Relaxed structures from a DFT study of gaseous Sn(NHMe)4; name: tetrakis(methylamido)tin

They can include metastable forms and fragments. An ion may have rearranged or come apart. Learned potentials proposed many of the starting structures.

The neutral form of Sn(NHMe)4 (4 C, 16 H, 4 N and 1 Sn atoms, singlet), relaxed in ωB97X-D3(BJ):
25
pbc="F F F"
Sn 0.001 0 -0.001
C 0.793 -1.606 -2.422
N 0.578 -1.657 -0.98
H 0.735 -2.615 -2.865
H -0.001 -1.001 -2.889
H 1.762 -1.162 -2.721
H 1.283 -2.203 -0.504
C 2.438 1.587 0.777
N 1.144 1.648 0.106
H 3.245 1.137 0.168
H 2.346 0.984 1.695
H 2.771 2.594 1.084
H 1.176 2.194 -0.743
C -0.534 0.323 2.945
N -0.117 -0.614 1.909
H -0.062 1.302 2.763
H -0.201 -0.016 3.941
H -1.627 0.49 2.994
H -0.524 -1.531 2.032
C -2.698 -0.306 -1.299
N -1.604 0.622 -1.038
H -3.306 0.033 -2.156
H -3.381 -0.457 -0.441
H -2.285 -1.292 -1.565
H -1.932 1.545 -0.79

The cation of Sn(NHMe)4 (4 C, 16 H, 4 N and 1 Sn atoms, charge +1, doublet), relaxed in ωB97X-D3(BJ):
25
pbc="F F F"
Sn 0.34 -0.135 0.628
C -1.303 2.096 -0.52
N 0.055 1.576 -0.326
H -1.757 2.521 0.391
H -1.962 1.29 -0.881
H -1.295 2.877 -1.296
H 0.724 2.304 -0.111
C 3.319 0.196 0.291
N 2.224 -0.642 0.785
H 4.142 -0.433 -0.082
H 3.723 0.875 1.061
H 2.969 0.808 -0.554
H 2.487 -1.287 1.515
C -2.34 -0.651 1.865
N -0.916 -1.005 1.881
H -2.703 -0.613 0.825
H -2.568 0.318 2.339
H -2.922 -1.432 2.378
H -0.562 -1.156 2.816
C -0.194 -1.008 -2.468
N -0.33 -1.353 -1.091
H -1.13 -1.231 -3.014
H 0.582 -1.657 -2.926
H 0.088 0.047 -2.573
H -0.671 -2.304 -0.932

The anion of Sn(NHMe)4 (4 C, 16 H, 4 N and 1 Sn atoms, charge -1, doublet), relaxed in ωB97X-D3(BJ):
25
pbc="F F F"
Sn 0.616 -0.008 -0.305
C 0.391 -2.153 -2.506
N 0.331 -2.042 -1.056
H 0.182 -3.188 -2.851
H -0.381 -1.503 -2.953
H 1.358 -1.849 -2.964
H 1.09 -2.592 -0.657
C 2.283 2.117 1.179
N 1.088 2.023 0.351
H 3.225 1.787 0.687
H 2.158 1.479 2.071
H 2.454 3.152 1.543
H 1.241 2.56 -0.5
C -0.609 0.198 2.483
N 0.191 -0.663 1.628
H -0.222 1.228 2.433
H -0.575 -0.119 3.547
H -1.683 0.259 2.198
H -0.232 -1.581 1.556
C -2.35 -0.158 -1.016
N -1.167 0.677 -1.136
H -3.166 0.168 -1.696
H -2.781 -0.2 0.009
H -2.095 -1.196 -1.281
H -1.347 1.603 -0.763

The neutral form of Sn(NHMe)3 (3 C, 12 H, 3 N and 1 Sn atoms, doublet), relaxed in ωB97X-D3(BJ):
19
pbc="F F F"
Sn 0.681 0.627 0.617
C 1.987 -1.682 -0.887
N 1.291 -1.303 0.339
H 1.934 -2.775 -1.035
H 1.49 -1.207 -1.746
H 3.056 -1.394 -0.914
H 1.725 -1.722 1.153
C -0.825 2.073 -1.605
N 0.371 1.298 -1.288
H -0.779 3.134 -1.293
H -1.694 1.615 -1.109
H -1.016 2.055 -2.693
H 1.192 1.693 -1.729
C -1.573 -0.771 2.121
N -1.213 0.417 1.351
H -1.145 -1.659 1.633
H -2.67 -0.897 2.14
H -1.222 -0.76 3.171
H -1.59 1.257 1.775

The cation of Sn(NHMe)3 (3 C, 12 H, 3 N and 1 Sn atoms, charge +1, singlet), relaxed in ωB97X-D3(BJ):
19
pbc="F F F"
Sn 0.043 0.042 0.044
C 2.387 -1.674 -0.786
N 1.258 -1.457 0.128
H 2.426 -2.731 -1.088
H 2.254 -1.077 -1.701
H 3.348 -1.396 -0.326
H 1.251 -2.042 0.95
C -0.741 2.431 -1.629
N 0.167 1.297 -1.42
H -0.291 3.384 -1.31
H -1.673 2.281 -1.064
H -1.012 2.502 -2.693
H 1.005 1.308 -1.981
C -1.69 -0.801 2.37
N -1.45 0.136 1.265
H -1.127 -1.732 2.205
H -2.757 -1.067 2.409
H -1.389 -0.38 3.341
H -2.009 0.977 1.285

The anion of Sn(NHMe)3 (3 C, 12 H, 3 N and 1 Sn atoms, charge -1, singlet), relaxed in ωB97X-D3(BJ):
19
pbc="F F F"
Sn 0.435 1.127 -0.869
C 2.964 -0.163 0.308
N 1.727 0.487 0.702
H 2.847 -1.176 -0.137
H 3.471 0.45 -0.46
H 3.683 -0.262 1.151
H 1.239 -0.092 1.378
C -1.539 0.701 1.51
N -1.223 1.568 0.393
H -1.533 -0.349 1.166
H -0.831 0.757 2.368
H -2.554 0.886 1.924
H -1.216 2.537 0.691
C -1.502 -1.017 -1.934
N -0.207 -0.86 -1.299
H -1.558 -0.354 -2.818
H -1.675 -2.05 -2.307
H -2.375 -0.747 -1.297
H -0.153 -1.444 -0.47
